Relaxed structures: amorphous In69Zn15Ga8Sn8 oxide

A learned potential made each cell by melting and quenching, and DFT then relaxed it at 0 K.

A cell of the glass, with its volume free (Ga3In27O57Sn3Zn6), relaxed in r2SCAN+rVV10:
96
Lattice="10.7902 0 0 0 10.7902 0 0 0 10.7902" pbc="T T T"
O 0.131 6.971 0.104
O 8.259 8.497 0.103
O 6.582 5.885 0.298
In 1.767 3.62 0.449
In 4.78 4.9 0.464
O 10.614 9.554 0.544
O 3.042 0.498 0.682
Sn 3.864 9.503 0.734
In 2.011 6.686 1.209
Ga 9.716 7.926 1.239
In 7.145 10.004 1.193
Zn 10.563 0.625 1.289
O 3.658 3.392 1.361
O 6.171 1.137 1.457
O 8.965 6.035 1.51
O 8.225 3.043 1.671
O 0.597 2.423 1.824
O 4.116 6.425 1.846
In 9.943 4.151 2.055
Zn 7.088 6.546 2.063
O 8.789 0.144 2.211
In 4.311 1.651 2.182
O 1.032 5.189 2.32
O 6.96 8.416 2.542
O 4.318 9.578 2.642
O 0.926 10.454 3.039
O 9.974 7.999 3.101
In 7.679 1.789 3.263
O 2.165 7.581 3.338
O 6.775 5.359 3.557
Ga 3.746 6.51 3.632
In 1.263 1.66 3.652
O 5.652 2.589 3.815
In 9.807 9.983 3.817
O 3.249 1.128 3.862
In 0.378 6.479 3.98
In 2.679 9.675 4.017
O 10 1.506 4.217
O 9.776 4.678 4.228
In 5.961 9.032 4.226
O 6.85 0.163 4.418
O 3.964 4.8 4.422
Ga 5.777 4.236 4.633
O 4.634 7.489 4.847
In 8.12 5.859 5.044
O 7.948 2.763 5.241
O 1.202 2.917 5.345
In 5.125 1.195 5.392
O 1.58 5.773 5.545
O 4.384 10.031 5.495
Sn 9.919 3.023 5.589
O 7.195 7.735 5.56
Sn 2.71 4.127 5.828
O 9.79 6.946 5.835
O 1.609 9.993 5.82
O 9.205 9.985 5.814
Zn 8.017 0.824 6.123
O 6.454 5.018 6.274
O 4.001 2.658 6.376
In 5.523 7.138 6.731
O 6.427 1.105 7.109
In 8.579 8.286 7.071
In 0.074 10.579 7.063
O 9.842 1.589 7.165
In 0.256 5.97 7.167
O 10.178 4.159 7.285
In 3.172 9.892 7.255
O 2.976 4.638 7.721
O 3.973 8.103 7.759
O 6.729 8.78 8.024
Zn 6.702 4.554 8.281
O 1.327 7.194 8.274
O 9.848 9.263 8.399
In 3.846 2.687 8.491
O 4.077 0.532 8.579
O 5.437 6.107 8.63
O 8.384 6.541 8.551
O 1.556 10.248 8.594
In 3.225 6.453 8.74
In 6.038 10.636 8.69
In 10.165 2.796 8.957
O 1.945 2.598 9.391
O 8.167 3.707 9.357
O 5.449 3.374 9.708
In 6.713 7.51 9.731
In 0.727 8.594 9.661
Zn 9.237 10.305 9.938
O 7.547 0.475 10.027
Zn 1.772 0.774 9.987
O 10.48 1.097 10.105
In 9.101 5.577 10.235
O 2.838 5.369 10.481
O 10.587 4.14 10.577
O 5.569 9.288 10.556
In 7.152 2.436 10.741
O 2.675 8.218 10.663

A cell of the glass, with its volume free (Ga4In28O60Sn3Zn6), relaxed in r2SCAN+rVV10:
101
Lattice="10.9642 0 0 0 10.9642 0 0 0 10.9642" pbc="T T T"
O 0.453 4.771 0.127
O 6.282 10.561 0.247
Ga 1.67 0.962 0.499
In 9.971 6.27 0.703
O 5.69 2.274 0.845
O 3.024 6.953 0.817
In 10.318 3.021 0.887
O 3.858 9.434 0.909
In 7.286 8.897 1.004
In 4.565 0.466 1.346
O 6.244 5.159 1.272
Sn 7.213 3.378 1.507
O 0.157 1.273 1.714
In 2.023 5.327 1.71
O 8.525 7.381 1.777
O 2.75 1.295 2.011
O 9.088 4.604 2.032
O 10.629 9.62 2.049
O 8.583 1.918 2.28
Ga 9.691 0.34 2.49
O 0.25 6.518 2.469
In 3.966 7.874 2.48
O 6.049 8.238 2.719
O 8.152 10.105 2.66
O 0.788 3.829 2.759
In 7.024 6.26 2.874
O 3.521 5.875 3.106
Zn 1.237 9.666 3.174
O 5.032 0.267 3.443
O 6.813 3.338 3.532
In 9.371 8.456 3.471
In 1.855 2.242 3.593
Sn 10.357 5.083 3.643
O 2.763 8.794 3.85
Zn 5.372 2.131 4.162
In 6.588 9.914 4.189
O 9.891 0.883 4.323
Sn 8.393 2.246 4.309
O 3.711 3.125 4.324
O 8.986 6.467 4.284
O 1.745 0.26 4.387
Zn 4.455 5.044 4.504
O 6.174 5.957 4.701
O 10.919 9.191 4.743
In 3.614 10.417 4.917
O 9.541 3.725 4.987
O 7.035 1.007 5.113
O 8.032 8.773 5.214
O 0.581 5.565 5.301
O 5.172 9.285 5.631
O 1.315 2.581 5.693
In 0.32 7.539 5.793
In 0.286 0.257 5.871
In 7.668 6.664 5.997
In 3.318 2.856 6.431
O 5.493 3.053 6.402
O 3.985 0.801 6.518
O 4.086 5.183 6.55
In 0.101 3.963 6.573
In 6.25 1.241 7.096
O 9.592 7.417 7.114
O 7.498 4.98 7.241
O 9.736 10.858 7.245
In 8.426 9.306 7.275
Ga 5.703 4.579 7.403
O 1.392 7.791 7.516
Zn 5.372 9.038 7.52
In 2.821 6.328 7.616
O 1.254 0.574 7.742
O 6.854 7.719 7.67
O 6.838 10.385 8.05
O 7.884 2.027 8.258
O 10.221 3.294 8.264
O 1.163 5.124 8.276
In 3.183 0.534 8.532
O 2.921 3.013 8.499
In 10.473 1.251 8.749
In 10.752 6.714 8.725
O 3.896 9.533 8.77
In 8.303 3.971 8.907
O 5.333 1.348 8.983
O 5.66 4.534 9.291
O 3.636 6.98 9.302
Zn 7.533 7.209 9.42
Ga 1.634 3.885 9.721
O 9.01 5.9 9.726
In 7.329 0.748 9.824
In 4.497 2.865 10.109
O 8.558 8.774 10.175
Zn 5.102 9.293 10.236
O 0.782 2.27 10.314
O 9.39 0.474 10.372
In 2.464 8.473 10.38
O 0.341 7.674 10.477
O 3.333 1.082 10.552
O 1.306 10.273 10.572
O 6.059 7.613 10.675
O 8.389 3.125 10.84
In 4.731 5.923 10.756
In 10.337 9.596 10.839
O 3.131 4.305 10.948

A cell of the glass, with its volume free (Ga3In27O57Sn3Zn6), relaxed in r2SCAN+rVV10:
96
Lattice="10.7003 0 0 0 10.7003 0 0 0 10.7003" pbc="T T T"
O 2.713 7.997 0.001
In 1.201 6.539 0.106
Sn 9.481 9.546 0.347
O 10.35 3.774 0.447
In 10.542 1.699 0.538
O 8.469 5.707 0.456
O 3.364 10.574 0.689
O 10.389 7.803 0.781
In 6.502 6.357 0.859
O 0.455 10.441 0.964
O 2.788 3.301 1.069
In 8.346 3.764 1.432
In 4.136 8.748 1.467
Zn 6.657 0.536 1.618
In 4.688 3.903 1.674
O 8.461 1.739 1.78
In 2.858 1.373 1.927
O 8.328 9.829 1.941
O 4.7 6.765 2.035
O 1.441 5.925 2.135
O 6.581 4.492 2.158
In 9.405 6.733 2.19
O 4.99 1.866 2.283
O 0.808 1.924 2.454
In 0.946 3.998 2.552
O 7.403 7.009 2.723
O 5.515 9.935 2.654
O 9.65 4.734 3.067
O 2.874 8.423 3.198
In 3.104 6.356 3.367
In 8.852 0.635 3.504
O 4.384 4.626 3.707
Zn 6.272 5.445 3.834
In 6.587 8.576 3.775
O 2.849 0.565 3.859
In 5.052 0.863 4.2
O 9.929 7.202 4.201
Ga 2.158 9.582 4.347
O 0.344 10.06 4.422
O 1.795 3.558 4.501
In 1.049 1.567 4.601
O 8.223 9.587 4.599
O 7.119 1.377 4.719
O 9.718 2.06 4.806
Ga 9.55 5.484 4.81
O 5.892 6.988 5.101
O 7.788 4.894 5.283
O 5.498 9.713 5.386
O 2.972 6.323 5.454
Sn 9.825 8.773 5.49
In 3.664 4.128 5.655
O 4.298 2.081 5.753
In 8.254 2.905 6.063
O 2.843 9.574 6.066
O 10.576 5.034 6.207
In 4.304 8.001 6.255
In 7.231 10.603 6.291
O 1.347 1.375 6.698
Zn 0.633 3.317 6.745
O 8.442 7.567 6.663
O 0.476 7.961 6.742
Sn 6.875 6.224 6.757
O 9.302 10.266 6.915
O 5.275 4.883 6.951
In 1.513 6.072 7.1
In 3.404 0.952 7.16
O 6.914 2.193 7.449
O 2.317 4.079 7.392
O 9.708 2.82 7.797
Zn 1.907 9.041 7.764
O 2.988 7.393 7.876
O 5.756 7.556 7.921
In 10.59 0.747 8.148
O 6.428 10.329 8.121
O 7.668 5.185 8.235
In 9.692 7.821 8.363
In 5.959 3.828 8.676
O 3.214 10.31 8.671
O 4.311 2.327 8.971
O 0.001 6.085 8.968
O 0.373 9.412 9.035
Ga 6.498 8.867 9.198
In 7.401 1.243 9.257
In 9.284 4.455 9.316
In 2.525 3.356 9.507
In 4.101 6.736 9.504
O 1.2 1.757 9.588
O 8.272 8.533 9.724
O 2.532 5.355 9.818
Zn 4.451 0.543 9.889
O 9.251 0.58 9.876
O 7.568 3.17 10.097
O 5.243 5.055 10.338
Zn 1.85 9.804 10.372
O 6.21 0.134 10.537
O 5.549 8.029 10.552

A cell of the glass, with its volume free (Ga3In29O62Sn4Zn6), relaxed in r2SCAN+rVV10:
104
Lattice="11.0553 0 0 0 11.0553 0 0 0 11.0553" pbc="T T T"
O 1.811 2.253 0.015
O 6.658 6.59 0.131
O 9.989 4.21 0.203
O 7.497 9.223 0.31
O 9.258 6.883 0.435
Sn 8.686 10.925 0.433
O 4.97 9.995 0.724
O 9.987 1.448 0.84
In 4.813 6.091 0.751
Sn 5.849 2.457 0.9
O 7.428 3.667 1.029
In 3.094 9.139 1.101
O 7.137 0.872 1.374
O 4.624 4.072 1.374
O 0.722 6.476 1.485
In 10.612 8.22 1.525
In 7.588 7.712 1.813
In 9.248 3.257 1.964
O 3.566 7.163 2.075
O 4.687 1.495 2.235
O 1.201 9.298 2.349
O 9.387 10.245 2.307
Sn 5.78 10.743 2.408
In 0.028 0.344 2.669
In 2.021 6.038 2.946
O 6.199 6.625 2.874
O 2.254 4.056 3.084
O 9.328 7.622 3.219
O 4.079 9.735 3.243
O 1.813 1.071 3.318
O 6.894 9.261 3.284
In 4.257 3.51 3.389
O 10.267 2.222 3.489
O 8.824 4.665 3.59
In 4.612 7.698 3.847
O 6.283 3.28 3.973
In 1.215 2.788 4.347
In 6.829 5.242 4.3
In 8.951 9.451 4.288
In 3.454 0.33 4.415
O 5.927 0.45 4.383
In 1.152 8.878 4.415
O 4.624 5.461 4.54
O 2.475 7.193 4.609
O 10.748 10.499 4.683
In 9.869 6.134 4.836
Zn 9.387 3.174 4.92
O 3.55 2.341 5.02
O 0 4.307 5.244
O 10.786 7.859 5.514
O 2.206 10.138 5.606
In 6.305 2.089 5.661
In 6.063 9.975 5.792
O 7.933 6.098 5.889
O 4.771 8.286 5.951
O 7.919 9.206 6.068
O 8.111 3.091 6.316
In 3.755 6.057 6.312
O 1.259 2.114 6.433
O 4.347 11.019 6.481
In 0.384 0.218 6.854
Ga 3.158 2.516 6.877
O 9.417 0.454 6.969
O 2.736 4.356 7.053
O 5.067 2.703 7.239
Sn 3.273 9.369 7.212
O 6.837 0.574 7.279
O 10.502 5.825 7.257
In 0.693 4.168 7.427
In 8.642 4.866 7.533
O 5.471 5.837 7.52
Zn 6.821 7.22 7.52
O 2.621 7.375 7.513
In 0.185 7.736 7.591
Ga 8.337 10.133 7.752
O 1.319 9.645 7.888
In 8.477 1.893 8.174
O 9.747 9.009 8.322
O 10.084 3.282 8.407
In 5.096 0.762 8.51
O 3.098 1.519 8.508
O 6.974 8.872 8.578
In 5.447 4.126 8.718
O 8.181 6.345 8.896
O 4.328 9.885 8.854
O 7.489 3.731 9.01
O 0.381 0.807 9.127
In 2.586 6.578 9.48
O 8.25 0.324 9.558
O 1.314 4.732 9.592
O 0.669 7.452 9.706
Zn 0.473 9.705 9.712
Ga 2.108 0.814 9.906
In 8.643 8.154 9.882
O 4.039 5.024 9.992
O 5.295 2.266 10.061
Zn 5.572 8.993 10.154
In 10.918 2.566 10.269
Zn 2.851 3.685 10.586
O 3.911 7.717 10.61
In 8.078 5.122 10.67
Zn 0.056 5.815 10.81
O 2.029 10.298 10.815
O 10.124 9.52 10.986

A cell of the glass, with its volume free (Ga3In27O57Sn3Zn6), relaxed in r2SCAN+rVV10:
96
Lattice="10.8136 0 0 0 10.8136 0 0 0 10.8136" pbc="T T T"
O 1.716 9.045 0.017
O 5.85 2.932 0.187
In 9.798 4.962 0.469
O 5.359 7.922 0.549
O 7.584 9.007 0.493
O 8.184 1.041 0.58
In 7.223 6.97 0.6
O 0.71 3.871 0.747
O 3.513 5.725 0.683
In 9.313 10.074 0.66
O 5.173 0.269 0.764
O 0.459 6.648 1.088
In 1.188 1.924 1.216
O 3.12 3.043 1.425
O 2.614 0.422 1.546
Sn 6.903 3.752 1.638
In 6.068 9.569 1.942
O 8.833 3.731 1.979
In 2.016 4.982 1.983
O 6.192 5.573 2.093
O 8.644 6.735 2.134
In 1.78 9.506 2.228
O 10.497 9.523 2.305
In 4.351 1.538 2.393
Zn 4.504 6.484 2.444
O 3.096 7.93 2.415
Zn 10.321 7.468 2.65
O 10.732 1.726 2.955
O 5.895 2.87 3.088
O 7.786 10.078 3.229
O 5.78 7.948 3.437
In 9.537 0.182 3.625
O 0.741 4.862 3.612
O 5.044 10.625 3.558
In 10.004 3.533 3.739
O 3.47 5.294 3.692
In 7.291 6.404 3.758
O 3.435 2.099 4.277
Zn 3.641 8.241 4.333
O 2.116 9.814 4.36
O 10.696 7.619 4.503
O 8.74 5.031 4.626
In 4.721 3.728 4.758
In 6.572 9.441 4.87
In 3.666 0.243 5.162
O 6.13 5.288 5.218
In 1.93 5.529 5.203
O 10.52 10.759 5.413
O 9.143 2.534 5.481
O 7.707 7.625 5.519
Sn 0.752 8.996 5.728
Ga 7.673 3.914 5.765
O 2.34 7.534 5.795
O 4.619 9.187 5.867
O 6.269 2.768 6.021
In 9.576 6.54 6.035
O 7.601 10.508 6.291
O 3.268 4.215 6.379
Ga 10.215 1.417 6.516
O 0.347 5.312 6.55
In 6.469 6.646 6.925
O 4.237 1.032 7.035
O 10.167 8.287 7.075
O 7.996 5.114 7.238
In 6.355 1.067 7.255
O 0.743 2.453 7.28
O 1.763 9.886 7.309
In 3.362 8.494 7.529
O 4.53 6.773 7.556
In 2.772 2.312 7.677
Ga 3.715 5.195 7.916
In 8.545 9.39 7.917
O 9.821 0.447 8.085
In 0.367 4.371 8.364
O 7.24 7.762 8.542
O 7.33 2.205 8.723
O 2.483 4.12 8.927
O 5.139 4.447 8.86
O 6.874 10.544 8.92
In 7.261 4.207 8.963
O 2.229 7.082 9
In 0.905 10.585 9.11
O 9.561 3.635 9.443
O 10.264 6.016 9.415
O 4.106 9.259 9.357
O 2.465 1.205 9.475
Zn 6.036 8.94 9.57
In 9.188 1.686 9.687
O 10.073 9.085 9.698
Sn 0.518 7.527 10.017
Zn 6.501 1.07 10.393
Zn 3.579 0.017 10.485
In 3.995 3.885 10.56
In 3.418 7.691 10.728
O 10.806 0.74 10.755
O 7.674 5.089 10.761

A cell of the glass, with its volume free (Ga3In27O57Sn3Zn6), relaxed in r2SCAN+rVV10:
96
Lattice="10.7487 0 0 0 10.7487 0 0 0 10.7487" pbc="T T T"
O 0.227 7.178 0.192
Ga 4.804 9.749 0.223
In 8.046 1.745 0.259
In 2.089 7.943 0.486
In 7.883 8.918 0.555
In 0.255 0.155 0.702
Zn 2.988 4.617 0.749
Zn 5.23 6.513 0.792
O 10.075 2.078 0.92
O 0.984 4.468 1.087
O 4.696 0.511 1.201
O 5.805 8.495 1.255
Zn 5.864 3.625 1.469
Sn 10.146 5.913 1.498
O 3.935 3.13 1.613
O 9.142 10.193 1.645
O 1.937 1.276 1.735
O 8.548 7.334 1.881
O 1.029 9.322 1.87
O 7.282 2.419 2.087
O 6.049 5.449 2.194
O 3.228 7.66 2.322
In 0.793 2.875 2.436
In 3.747 1.188 2.903
O 9.111 4.893 2.889
O 0.423 6.957 3.019
Zn 4.876 8.416 3.055
In 9.599 8.903 3.235
Sn 7.467 6.234 3.342
Sn 1.999 8.703 3.508
In 7.319 1.095 3.551
O 10.227 2.003 3.755
O 1.696 4.263 3.839
O 3.625 9.895 3.925
O 7.828 9.995 4.053
O 5.322 1.402 4.338
O 5.929 7.467 4.34
Ga 1.125 5.919 4.405
O 8.614 7.569 4.525
In 9.28 3.706 4.631
O 0.466 9.599 4.612
O 2.416 1.562 4.697
O 4.787 4.478 4.899
O 7.525 5.054 5.055
O 2.056 7.401 5.115
In 0.469 0.974 5.235
O 7.941 2.209 5.26
In 2.999 3.547 5.347
O 10.473 5.385 5.517
In 6.959 9.072 5.648
In 3.914 0.409 5.843
In 6.096 3.066 5.819
In 5.421 6.073 6.016
In 8.785 6.46 6.252
O 10.409 2.858 6.416
In 1.009 8.555 6.602
O 4.154 2.361 6.695
O 2.125 4.828 6.688
O 5.194 9.782 6.705
O 6.979 7.341 6.834
O 10.512 0.23 7.007
Ga 0.302 4.452 7.11
O 2.377 10.15 7.097
In 8.803 1.549 7.254
O 9.994 7.853 7.345
O 7.936 10.205 7.262
O 6.112 4.516 7.532
O 6.727 1.921 7.613
O 4.43 6.867 7.721
O 9.124 5.187 7.851
In 3.602 8.825 8.255
In 6.242 0.053 8.42
O 1.851 7.578 8.357
Zn 1.114 0.327 8.458
Zn 9.264 9.447 8.456
In 5.045 2.961 8.631
In 2.844 5.639 8.584
In 6.406 7.265 8.785
O 0.773 4.915 8.873
O 9.017 2.548 9.142
O 4.463 0.958 9.179
In 7.689 4.395 9.238
In 10.135 6.642 9.156
O 5.45 9.022 9.334
O 8.353 7.946 9.514
O 3.406 3.805 9.622
O 10.714 9.963 9.617
O 1.376 1.682 9.775
In 0.033 3.349 10.1
O 6.393 5.828 10.143
O 6.451 3.07 10.343
O 3.067 9.489 10.295
O 7.354 10.7 10.259
O 9.316 5.019 10.602
In 3.267 1.733 10.717
O 3.407 6.344 10.677
